Relaxed point defects in HfY3N4 (R-3m)

Each is one defect in a periodic cell, named by the atoms that it adds and removes. Nearby atoms may have rearranged, and its site needn't be the most stable one. Unless it was free, the lattice is the bulk crystal's, which may come from another functional.

O in place of one N atom (Hf9N35OY27), relaxed in r2SCAN:
72
Lattice="5.0598 8.7638 0 -10.1195 0 0 -16.8659 -7.79 11.1349" pbc="T T T"
Hf -5.06 2.921 0.006
N -10.119 1.94 1.227
N -6.753 1.943 1.229
N -3.365 1.943 1.229
N -8.432 4.868 1.216
N -5.059 4.877 1.229
N -1.685 4.868 1.216
N -6.74 7.793 1.227
N -3.378 7.793 1.227
N 0.001 7.789 1.216
Y -11.832 0.988 2.714
Y -8.411 0.989 2.715
Y -5.061 0.976 2.74
Y -10.121 3.896 2.74
Y -6.747 3.895 2.741
Y -3.376 3.895 2.74
Y -8.435 6.817 2.74
Y -5.062 6.79 2.715
Y -1.688 6.817 2.74
N -13.473 0 4.125
O -10.119 0 4.124
N -6.766 0 4.125
N -11.796 2.904 4.125
N -8.442 2.904 4.125
N -5.06 2.921 4.125
N -10.119 5.842 4.126
N -6.736 5.859 4.125
N -3.383 5.859 4.125
Y -10.12 -3.896 5.569
Y -15.179 -0.973 5.566
Y -11.828 -0.987 5.592
Y -8.411 -0.987 5.593
Y -13.494 1.948 5.568
Y -6.746 1.948 5.569
Y -10.119 1.973 5.592
Y -11.807 4.868 5.566
Y -8.432 4.868 5.566
N -18.552 -4.868 7.01
N -15.179 -4.88 6.996
N -11.808 -4.868 7.011
N -16.876 -1.942 6.996
N -13.483 -1.942 6.996
N -10.12 -1.937 6.996
N -15.18 0.973 7.01
N -11.798 0.969 6.996
N -8.442 0.969 6.996
Y -20.238 -5.843 8.395
Y -16.867 -5.843 8.397
Y -13.488 -5.842 8.4
Y -18.552 -2.926 8.399
Y -15.177 -2.922 8.394
Y -11.804 -2.926 8.4
Y -16.862 0.001 8.399
Y -13.493 0.001 8.397
Y -10.118 -0.001 8.397
N -21.928 -6.815 9.921
N -18.553 -6.816 9.919
N -15.18 -6.815 9.92
N -20.241 -3.894 9.921
N -16.866 -3.895 9.917
N -13.493 -3.895 9.918
N -18.554 -0.973 9.921
N -15.179 -0.974 9.917
N -11.807 -0.974 9.92
Hf -16.866 -7.79 11.134
Hf -18.552 -4.866 11.133
Hf -15.18 -4.865 11.131
Hf -20.236 -1.949 11.133
Hf -16.865 -1.948 11.133
Hf -13.496 -1.949 11.131
Hf -18.55 0.972 11.133
Hf -15.181 0.972 11.133
